Relaxed structures: F-43m BeTe(110) on Pnma Sb2Se3(100)

6 cells of BeTe(110) on 3 of Sb2Se3(100), with [1-1-4] along [010]; the film is strained by +3.1% and +0.0% in the plane and −0.3% along its normal. The learned potential PET-MAD placed the film on the substrate, for up to three pairs of terminations. DFT then relaxed up to 6 Å on each side of the interface, with the rest of the substrate held and the rest of the film rigid, and the same atoms of each slab alone.

The interface (60 Be, 48 Sb, 72 Se and 60 Te atoms), relaxed in r2SCAN+rVV10:
240
Lattice="-11.9745 0 0 -3.9915 -11.6356 0 0 0 57.6" pbc="T T F"
Se -14.972 -9.415 6.918
Se -10.981 -9.415 6.918
Se -6.989 -9.415 6.918
Se -12.978 -6.355 7.736
Se -8.986 -6.355 7.736
Se -4.995 -6.355 7.736
Sb -12.98 -11.11 7.791
Sb -8.989 -11.11 7.791
Sb -4.997 -11.11 7.791
Se -10.977 -1.552 8.915
Se -6.986 -1.552 8.915
Se -2.994 -1.552 8.915
Sb -10.982 -7.593 8.98
Sb -6.991 -7.593 8.98
Sb -2.999 -7.593 8.98
Sb -12.978 -3.757 9.897
Sb -8.986 -3.757 9.897
Sb -4.995 -3.757 9.897
Se -12.974 -10.143 10.169
Se -8.983 -10.143 10.169
Se -4.991 -10.143 10.169
Se -10.981 -5.22 11
Se -6.989 -5.22 11
Se -2.998 -5.22 11
Sb -10.982 -0.424 11.243
Sb -6.99 -0.424 11.243
Sb -2.999 -0.424 11.243
Se -8.981 -2.251 12.068
Se -4.989 -2.251 12.068
Se -0.998 -2.251 12.068
Se -10.977 -8.068 13.023
Se -6.985 -8.068 13.023
Se -2.994 -8.068 13.023
Sb -12.972 -6.258 13.802
Sb -8.981 -6.258 13.802
Sb -4.989 -6.258 13.802
Se -12.972 -11.002 14.014
Se -8.981 -11.002 14.014
Se -4.989 -11.002 14.014
Se -10.977 -4.331 14.904
Se -6.985 -4.331 14.904
Se -2.994 -4.331 14.904
Sb -14.968 -9.64 15.184
Sb -10.977 -9.64 15.184
Sb -6.985 -9.64 15.184
Sb -8.981 -1.996 15.903
Sb -4.989 -1.996 15.903
Sb -0.998 -1.996 15.903
Se -12.972 -7.304 16.184
Se -8.981 -7.304 16.184
Se -4.989 -7.304 16.184
Se -10.977 -0.633 17.073
Se -6.985 -0.633 17.073
Se -2.994 -0.633 17.073
Sb -10.977 -5.378 17.285
Sb -6.985 -5.378 17.285
Sb -2.994 -5.378 17.285
Se -12.972 -3.567 18.065
Se -8.981 -3.567 18.065
Se -4.989 -3.567 18.065
Se -14.968 -9.385 19.019
Se -10.977 -9.385 19.019
Se -6.985 -9.385 19.019
Sb -12.972 -11.196 19.798
Sb -8.981 -11.196 19.798
Sb -4.989 -11.196 19.798
Se -12.972 -6.451 20.011
Se -8.981 -6.451 20.011
Se -4.989 -6.451 20.011
Se -10.977 -1.487 20.9
Se -6.985 -1.487 20.9
Se -2.994 -1.487 20.9
Sb -10.977 -7.814 21.181
Sb -6.985 -7.814 21.181
Sb -2.994 -7.814 21.181
Sb -12.972 -3.822 21.9
Sb -8.981 -3.822 21.9
Sb -4.989 -3.822 21.9
Se -12.972 -10.149 22.18
Se -8.981 -10.149 22.18
Se -4.989 -10.149 22.18
Se -10.977 -5.184 23.07
Se -6.985 -5.184 23.07
Se -2.994 -5.184 23.07
Sb -10.977 -0.44 23.282
Sb -6.985 -0.44 23.282
Sb -2.994 -0.44 23.282
Se -8.981 -2.251 24.061
Se -4.989 -2.251 24.061
Se -0.998 -2.251 24.061
Se -11.046 -8.091 24.965
Se -6.97 -8.067 24.983
Se -2.936 -8.059 25.021
Sb -12.939 -6.212 25.829
Sb -8.993 -6.213 25.809
Sb -4.998 -6.24 25.766
Se -8.983 -10.953 26.018
Se -4.968 -10.995 26.022
Se -12.988 -11.054 26.095
Se -7.04 -4.426 26.82
Se -2.997 -4.308 26.848
Se -10.901 -4.287 26.945
Sb -14.972 -9.596 27.171
Sb -6.991 -9.568 27.157
Sb -10.946 -9.493 27.174
Sb -0.986 -1.828 27.896
Sb -5.043 -1.745 27.888
Sb -8.948 -1.598 28.031
Se -9.016 -7.425 28.108
Se -4.958 -7.325 28.138
Se -12.935 -7.271 28.203
Sb -6.93 -5.403 29.217
Sb -3.003 -5.303 29.213
Se -3.019 -0.621 29.15
Se -11.033 -0.549 29.26
Se -6.907 -0.449 29.293
Sb -10.986 -5.216 29.38
Se -5.09 -3.628 29.894
Se -12.978 -3.516 30.054
Se -8.79 -3.535 30.15
Te -11.866 -8.568 32.521
Te -5.124 -6.561 32.541
Be -8.784 -3.167 32.545
Te -6.469 -10.438 32.555
Te -9.237 -0.738 32.564
Te -10.628 -4.774 32.773
Te -3.749 -2.625 32.754
Be -11.479 -10.872 33.118
Be -4.773 -8.872 33.161
Be -10.172 -7.058 33.218
Be -3.451 -4.955 33.225
Be -2.045 -1.066 33.233
Te -7.171 -3.686 34.492
Be -7.756 -10.008 34.619
Be -13.089 -8.071 34.623
Be -6.459 -6.055 34.585
Te -9.759 -11.459 34.663
Te -15.066 -9.527 34.696
Te -8.397 -7.609 34.673
Te -13.768 -5.671 34.742
Be -5.17 -2.244 34.667
Te -12.36 -1.763 34.742
Be -10.39 -0.306 34.652
Be -11.828 -4.188 34.761
Te -11.761 -8.549 36.646
Te -5.15 -6.6 36.633
Be -8.427 -3.211 36.595
Be -11.103 -10.954 36.667
Te -6.448 -10.494 36.652
Be -4.47 -9.011 36.674
Be -9.774 -7.085 36.67
Be -3.172 -5.145 36.704
Te -10.42 -4.677 36.686
Te -3.814 -2.735 36.672
Be -1.815 -1.266 36.685
Te -9.081 -0.794 36.662
Te -9.771 -11.46 38.644
Be -7.787 -9.991 38.645
Te -15.093 -9.521 38.644
Be -13.109 -8.051 38.645
Te -8.441 -7.582 38.644
Be -6.456 -6.112 38.645
Te -13.763 -5.643 38.644
Be -11.778 -4.173 38.645
Te -7.11 -3.703 38.644
Be -5.126 -2.234 38.645
Te -12.432 -1.764 38.644
Be -10.448 -0.294 38.645
Be -11.113 -10.96 40.635
Te -6.445 -10.491 40.634
Be -4.46 -9.021 40.635
Te -11.767 -8.552 40.634
Be -9.782 -7.082 40.635
Te -5.114 -6.612 40.634
Be -3.13 -5.143 40.635
Te -10.436 -4.673 40.634
Be -8.452 -3.203 40.635
Te -3.784 -2.734 40.634
Be -1.799 -1.264 40.635
Te -9.106 -0.794 40.634
Te -9.771 -11.46 42.624
Be -7.787 -9.991 42.625
Te -15.093 -9.521 42.624
Be -13.109 -8.051 42.625
Te -8.441 -7.582 42.624
Be -6.456 -6.112 42.625
Te -13.763 -5.643 42.624
Be -11.778 -4.173 42.625
Te -7.11 -3.703 42.624
Be -5.126 -2.234 42.625
Te -12.432 -1.764 42.624
Be -10.448 -0.294 42.625
Be -11.113 -10.96 44.615
Te -6.445 -10.491 44.614
Be -4.46 -9.021 44.615
Te -11.767 -8.552 44.614
Be -9.782 -7.082 44.615
Te -5.114 -6.612 44.614
Be -3.13 -5.143 44.615
Te -10.436 -4.673 44.614
Be -8.452 -3.203 44.615
Te -3.784 -2.734 44.614
Be -1.799 -1.264 44.615
Te -9.106 -0.794 44.614
Te -9.78 -11.459 46.601
Be -7.795 -9.99 46.581
Te -15.102 -9.52 46.601
Be -13.117 -8.051 46.581
Te -8.45 -7.581 46.601
Be -6.465 -6.112 46.581
Te -13.772 -5.641 46.601
Be -11.787 -4.172 46.581
Te -7.119 -3.702 46.601
Be -5.134 -2.233 46.581
Te -12.441 -1.763 46.601
Be -10.456 -0.294 46.581
Be -11.107 -10.968 48.635
Te -6.441 -10.496 48.567
Be -4.455 -9.029 48.635
Te -11.763 -8.557 48.567
Be -9.777 -7.089 48.635
Te -5.111 -6.618 48.567
Be -3.125 -5.15 48.635
Te -10.432 -4.679 48.567
Be -8.447 -3.211 48.635
Te -3.78 -2.739 48.567
Be -1.794 -1.272 48.635
Te -9.102 -0.8 48.567
Be -8.174 -9.853 50.07
Be -13.496 -7.914 50.07
Be -6.843 -5.975 50.07
Be -12.165 -4.035 50.07
Be -5.513 -2.096 50.07
Be -10.835 -0.157 50.07
Te -9.865 -11.435 50.689
Te -15.187 -9.496 50.689
Te -8.534 -7.557 50.689
Te -13.856 -5.618 50.689
Te -7.204 -3.678 50.689
Te -12.526 -1.739 50.689

The strained slab of F-43m BeTe(110) alone (60 Be and 60 Te atoms), relaxed in r2SCAN+rVV10:
120
Lattice="-11.9745 0 0 -3.9915 -11.6356 0 0 0 32" pbc="T T F"
Te -6.531 -10.469 6.943
Te -11.853 -8.531 6.943
Te -5.2 -6.591 6.944
Te -10.522 -4.652 6.939
Te -3.87 -2.712 6.941
Te -9.191 -0.776 6.941
Be -11.492 -10.829 7.558
Be -4.838 -8.889 7.561
Be -10.16 -6.95 7.557
Be -3.506 -5.01 7.557
Be -8.828 -3.072 7.554
Be -2.176 -1.132 7.557
Be -7.771 -9.996 8.998
Be -13.093 -8.059 8.997
Be -6.44 -6.119 8.998
Be -11.761 -4.18 8.995
Be -5.11 -2.239 8.995
Be -10.431 -0.301 8.996
Te -9.755 -11.465 9.061
Te -15.078 -9.527 9.064
Te -8.425 -7.586 9.063
Te -13.747 -5.648 9.062
Te -7.095 -3.709 9.062
Te -12.417 -1.771 9.062
Te -6.442 -10.495 11.029
Te -11.764 -8.556 11.029
Te -5.109 -6.614 11.03
Te -10.432 -4.676 11.028
Te -3.781 -2.736 11.027
Te -9.102 -0.797 11.028
Be -11.111 -10.963 11.05
Be -4.46 -9.024 11.052
Be -9.782 -7.085 11.051
Be -3.128 -5.144 11.051
Be -8.451 -3.206 11.052
Be -1.798 -1.267 11.051
Te -9.759 -11.469 13.015
Be -7.775 -9.999 13.016
Te -15.081 -9.53 13.015
Be -13.097 -8.06 13.016
Te -8.429 -7.59 13.015
Be -6.444 -6.121 13.016
Te -13.751 -5.651 13.015
Be -11.766 -4.181 13.016
Te -7.098 -3.712 13.015
Be -5.114 -2.242 13.016
Te -12.42 -1.773 13.015
Be -10.436 -0.303 13.016
Be -11.101 -10.969 15.006
Te -6.433 -10.499 15.005
Be -4.449 -9.03 15.006
Te -11.755 -8.56 15.005
Be -9.77 -7.09 15.006
Te -5.102 -6.621 15.005
Be -3.118 -5.151 15.006
Te -10.424 -4.681 15.005
Be -8.44 -3.212 15.006
Te -3.772 -2.742 15.005
Be -1.788 -1.273 15.006
Te -9.094 -0.803 15.005
Te -9.759 -11.469 16.995
Be -7.775 -9.999 16.996
Te -15.081 -9.53 16.995
Be -13.097 -8.06 16.996
Te -8.429 -7.59 16.995
Be -6.444 -6.121 16.996
Te -13.751 -5.651 16.995
Be -11.766 -4.181 16.996
Te -7.098 -3.712 16.995
Be -5.114 -2.242 16.996
Te -12.42 -1.773 16.995
Be -10.436 -0.303 16.996
Be -11.101 -10.969 18.986
Te -6.433 -10.499 18.985
Be -4.449 -9.03 18.986
Te -11.755 -8.56 18.985
Be -9.77 -7.09 18.986
Te -5.102 -6.621 18.985
Be -3.118 -5.151 18.986
Te -10.424 -4.681 18.985
Be -8.44 -3.212 18.986
Te -3.772 -2.742 18.985
Be -1.788 -1.273 18.986
Te -9.094 -0.803 18.985
Te -9.768 -11.468 20.973
Be -7.783 -9.999 20.953
Te -15.09 -9.528 20.973
Be -13.105 -8.059 20.953
Te -8.438 -7.589 20.973
Be -6.453 -6.12 20.953
Te -13.76 -5.65 20.973
Be -11.775 -4.181 20.953
Te -7.107 -3.711 20.973
Be -5.122 -2.242 20.953
Te -12.429 -1.771 20.973
Be -10.444 -0.302 20.953
Te -6.429 -10.505 22.939
Te -11.751 -8.566 22.939
Te -5.099 -6.626 22.939
Te -10.421 -4.687 22.939
Te -3.768 -2.748 22.939
Te -9.09 -0.809 22.939
Be -11.096 -10.976 23.007
Be -4.443 -9.037 23.007
Be -9.765 -7.098 23.007
Be -3.113 -5.159 23.007
Be -8.435 -3.219 23.007
Be -1.782 -1.28 23.007
Be -8.162 -9.862 24.442
Be -13.484 -7.922 24.442
Be -6.831 -5.983 24.442
Be -12.153 -4.044 24.442
Be -5.501 -2.105 24.442
Be -10.823 -0.165 24.442
Te -9.853 -11.444 25.061
Te -15.175 -9.505 25.061
Te -8.523 -7.566 25.061
Te -13.844 -5.626 25.061
Te -7.192 -3.687 25.061
Te -12.514 -1.748 25.061
